Relaxed structures: Fm-3m KH(100) on Pbam Bi2Al4O9(001)

4 cells of KH(100) on 1 of Bi2Al4O9(001), with [01-1] along [100]; the film is strained by +1.9% and −3.2% in the plane and +0.2% along its normal. The learned potential PET-MAD placed the film on the substrate, for up to three pairs of terminations. DFT then relaxed up to 6 Å on each side of the interface, with the rest of the substrate held and the rest of the film rigid, and the same atoms of each slab alone.

The interface (32 Al, 16 Bi, 28 H, 28 K and 72 O atoms), relaxed in r2SCAN+rVV10:
176
Lattice="7.6954 0 0 0 8.1016 0 0 0 56" pbc="T T F"
O 4.895 3.66 7.207
O 6.647 7.711 7.207
Bi 4.872 1.595 7.328
Bi 6.675 5.645 7.332
O 6.567 1.714 8.63
O 3.259 2.251 8.596
O 4.977 5.763 8.629
O 0.592 6.307 8.596
Al 7.449 0.026 8.77
Al 4.092 4.074 8.769
O 1 0.72 9.902
O 2.845 4.769 9.9
Al 2.677 1.298 9.99
Al 1.171 5.353 9.989
Al 6.632 2.748 10.097
Al 4.911 6.797 10.097
O 5.025 3.432 10.166
O 0.109 4.003 10.234
O 6.516 7.486 10.166
O 3.732 8.045 10.239
Al 0.004 0.007 11.427
O 2.818 2.42 11.393
Al 3.842 4.057 11.426
O 1.028 6.472 11.394
O 6.767 1.679 11.506
O 4.777 5.726 11.505
O 1.102 0.554 12.881
Bi 5.132 1.337 12.881
Bi 1.285 2.713 12.881
O 4.949 3.496 12.881
O 2.746 4.605 12.881
Bi 6.411 5.388 12.881
Bi 2.563 6.764 12.881
O 6.594 7.547 12.881
O 6.722 1.67 14.302
O 2.874 2.381 14.302
O 4.821 5.721 14.302
O 0.974 6.432 14.302
Al 0 0 14.358
Al 3.848 4.051 14.358
O 3.848 0 15.719
O 1.058 0.706 15.719
Al 2.703 1.313 15.719
Al 6.551 2.737 15.719
O 4.905 3.345 15.719
O 0 4.051 15.719
O 2.79 4.757 15.719
Al 1.145 5.364 15.719
Al 4.992 6.788 15.719
O 6.638 7.396 15.719
Al 0 0 17.08
O 6.722 1.67 17.137
O 2.874 2.381 17.137
Al 3.848 4.051 17.08
O 4.821 5.721 17.137
O 0.974 6.432 17.137
O 1.102 0.554 18.558
Bi 5.132 1.337 18.558
Bi 1.285 2.713 18.558
O 4.949 3.496 18.558
O 2.746 4.605 18.558
Bi 6.411 5.388 18.558
Bi 2.563 6.764 18.558
O 6.594 7.547 18.558
Al 0 0 20.035
O 6.722 1.67 19.979
O 2.874 2.381 19.979
Al 3.848 4.051 20.035
O 4.821 5.721 19.979
O 0.974 6.432 19.979
O 3.848 0 21.396
O 1.058 0.706 21.396
Al 2.703 1.313 21.396
Al 6.551 2.737 21.396
O 4.905 3.345 21.396
O 0 4.051 21.396
O 2.79 4.757 21.396
Al 1.145 5.364 21.396
Al 4.992 6.788 21.396
O 6.638 7.396 21.396
Al 0 0 22.757
O 6.722 1.67 22.813
O 2.874 2.381 22.813
Al 3.848 4.051 22.757
O 4.821 5.721 22.813
O 0.974 6.432 22.813
O 1.095 0.557 24.217
Bi 5.136 1.325 24.24
Bi 1.3 2.706 24.244
O 4.962 3.491 24.245
O 2.752 4.608 24.217
Bi 6.407 5.375 24.239
Bi 2.547 6.757 24.244
O 6.582 7.542 24.246
O 2.916 2.382 25.639
O 0.932 6.433 25.639
Al 7.691 0.001 25.688
O 6.694 1.649 25.693
Al 3.852 4.051 25.687
O 4.849 5.699 25.693
O 3.965 0.047 27.02
O 1.179 0.669 26.97
O 7.577 4.098 27.026
O 2.668 4.719 26.969
Al 2.806 1.326 27.066
Al 6.523 2.71 27.139
Al 1.042 5.377 27.066
Al 5.02 6.762 27.138
O 4.854 3.339 27.167
O 6.69 7.389 27.168
Al 0.155 0.127 28.326
Al 3.693 4.178 28.325
O 6.889 1.691 28.525
O 4.652 5.743 28.523
O 2.9 2.332 28.562
O 0.948 6.383 28.563
O 0.979 0.433 29.914
K 4.843 1.08 29.892
O 2.871 4.483 29.913
K 6.7 5.122 29.881
Bi 1.276 2.586 29.969
Bi 2.575 6.637 29.967
H 2.352 2.132 31.54
H 1.503 6.183 31.541
H 6.335 2.65 31.737
H 5.206 6.704 31.73
K 7.396 0.15 32.142
K 4.149 4.209 32.144
H 0.011 0.415 34.748
K 1.883 2.473 34.723
K 5.837 2.482 34.741
H 3.818 4.467 34.748
K 1.945 6.521 34.726
K 5.688 6.536 34.742
H 3.833 0.512 34.851
H 7.689 4.564 34.852
K 3.837 0.46 37.567
K 7.684 0.46 37.567
H 1.913 2.485 37.567
H 5.761 2.485 37.567
K 3.837 4.51 37.567
K 7.684 4.51 37.567
H 1.913 6.536 37.567
H 5.761 6.536 37.567
H 3.837 0.46 40.386
H 7.684 0.46 40.386
K 1.913 2.485 40.386
K 5.761 2.485 40.386
H 3.837 4.51 40.386
H 7.684 4.51 40.386
K 1.913 6.536 40.386
K 5.761 6.536 40.386
K 3.837 0.46 43.204
K 7.684 0.46 43.204
H 1.913 2.485 43.204
H 5.761 2.485 43.204
K 3.837 4.51 43.204
K 7.684 4.51 43.204
H 1.913 6.536 43.204
H 5.761 6.536 43.204
H 3.836 0.462 46.017
H 7.684 0.462 46.017
K 1.923 2.492 46.016
K 5.77 2.492 46.016
H 3.836 4.513 46.017
H 7.684 4.513 46.017
K 1.923 6.543 46.016
K 5.77 6.543 46.016
K 3.837 0.459 48.834
K 7.684 0.459 48.834
H 1.908 2.483 48.784
H 5.756 2.483 48.784
K 3.837 4.51 48.834
K 7.684 4.51 48.834
H 1.908 6.534 48.784
H 5.756 6.534 48.784

The strained slab of Fm-3m KH(100) alone (28 H and 28 K atoms), relaxed in r2SCAN+rVV10:
56
Lattice="7.6954 0 0 0 8.1016 0 0 0 30.24" pbc="T T F"
K 3.827 0.484 6.689
K 7.669 0.492 6.696
H 1.9 2.509 6.732
H 5.743 2.509 6.734
K 3.828 4.527 6.685
K 7.68 4.536 6.666
H 1.895 6.559 6.728
H 5.747 6.559 6.736
H 3.823 0.479 9.507
H 7.673 0.481 9.509
K 1.904 2.514 9.508
K 5.752 2.506 9.514
H 3.828 4.532 9.507
H 7.677 4.524 9.499
K 5.758 6.548 9.512
K 1.901 6.56 9.505
K 3.832 0.476 12.307
K 7.679 0.476 12.307
H 1.908 2.501 12.307
H 5.756 2.501 12.307
K 3.832 4.527 12.307
K 7.679 4.527 12.307
H 1.908 6.552 12.307
H 5.756 6.552 12.307
H 3.832 0.476 15.125
H 7.679 0.476 15.125
K 1.908 2.501 15.125
K 5.756 2.501 15.125
H 3.832 4.527 15.125
H 7.679 4.527 15.125
K 1.908 6.552 15.125
K 5.756 6.552 15.125
K 3.832 0.476 17.944
K 7.679 0.476 17.944
H 1.908 2.501 17.944
H 5.756 2.501 17.944
K 3.832 4.527 17.944
K 7.679 4.527 17.944
H 1.908 6.552 17.944
H 5.756 6.552 17.944
H 3.831 0.478 20.757
H 7.679 0.478 20.757
K 1.918 2.509 20.755
K 5.766 2.509 20.755
H 3.831 4.529 20.757
H 7.679 4.529 20.757
K 1.918 6.559 20.755
K 5.766 6.559 20.755
H 1.903 2.499 23.523
H 5.751 2.499 23.523
H 1.903 6.55 23.523
H 5.751 6.55 23.523
K 3.832 0.475 23.574
K 7.679 0.475 23.574
K 3.832 4.526 23.574
K 7.679 4.526 23.574
